Relaxed crystal structures

YMnAsO (P4/nmm), relaxed in r2SCAN:
{"group": "P4/nmm", "origin": 2, "cell": {"a": 3.96, "c": 8.773}, "sites": [["Y", "2c", 0.25, 0.25, 0.3782], ["Mn", "2a", 0.75, 0.25, 0], ["As", "2c", 0.25, 0.25, 0.8226], ["O", "2b", 0.75, 0.25, 0.5]]}

BaMnAsH (P4/nmm), relaxed in r2SCAN:
{"group": "P4/nmm", "origin": 2, "cell": {"a": 4.271, "c": 9.545}, "sites": [["Ba", "2c", 0.25, 0.25, 0.3372], ["Mn", "2a", 0.75, 0.25, 0], ["As", "2c", 0.25, 0.25, 0.8485], ["H", "2b", 0.75, 0.25, 0.5]]}

SrMnAsH (P4/nmm), relaxed in r2SCAN:
{"group": "P4/nmm", "origin": 2, "cell": {"a": 4.137, "c": 8.935}, "sites": [["Sr", "2c", 0.25, 0.25, 0.3483], ["Mn", "2a", 0.75, 0.25, 0], ["As", "2c", 0.25, 0.25, 0.8323], ["H", "2b", 0.75, 0.25, 0.5]]}

ThCrAsO (P4/nmm), relaxed in r2SCAN:
{"group": "P4/nmm", "origin": 2, "cell": {"a": 4.008, "c": 8.716}, "sites": [["Th", "2c", 0.25, 0.25, 0.3468], ["Cr", "2a", 0.75, 0.25, 0], ["As", "2c", 0.25, 0.25, 0.8142], ["O", "2b", 0.75, 0.25, 0.5]]}

AcCrAsF (P4/nmm), relaxed in r2SCAN:
{"group": "P4/nmm", "origin": 2, "cell": {"a": 4.197, "c": 9.035}, "sites": [["Ac", "2c", 0.25, 0.25, 0.3179], ["Cr", "2a", 0.75, 0.25, 0], ["As", "2c", 0.25, 0.25, 0.8259], ["F", "2b", 0.75, 0.25, 0.5]]}

AcCrAsH (P4/nmm), relaxed in r2SCAN:
{"group": "P4/nmm", "origin": 2, "cell": {"a": 4.238, "c": 8.6}, "sites": [["Ac", "2c", 0.25, 0.25, 0.3271], ["Cr", "2a", 0.75, 0.25, 0], ["As", "2c", 0.25, 0.25, 0.8201], ["H", "2b", 0.75, 0.25, 0.5]]}

BaCrAsF (P4/nmm), relaxed in r2SCAN:
{"group": "P4/nmm", "origin": 2, "cell": {"a": 4.367, "c": 9.121}, "sites": [["Ba", "2c", 0.25, 0.25, 0.3355], ["Cr", "2a", 0.75, 0.25, 0], ["As", "2c", 0.25, 0.25, 0.8613], ["F", "2b", 0.75, 0.25, 0.5]]}

NaLiCrAs (P4/nmm), relaxed in r2SCAN:
{"group": "P4/nmm", "origin": 2, "cell": {"a": 4.543, "c": 6.459}, "sites": [["Na", "2c", 0.25, 0.25, 0.2724], ["Cr", "2a", 0.75, 0.25, 0], ["As", "2c", 0.25, 0.25, 0.7535], ["Li", "2b", 0.75, 0.25, 0.5]]}
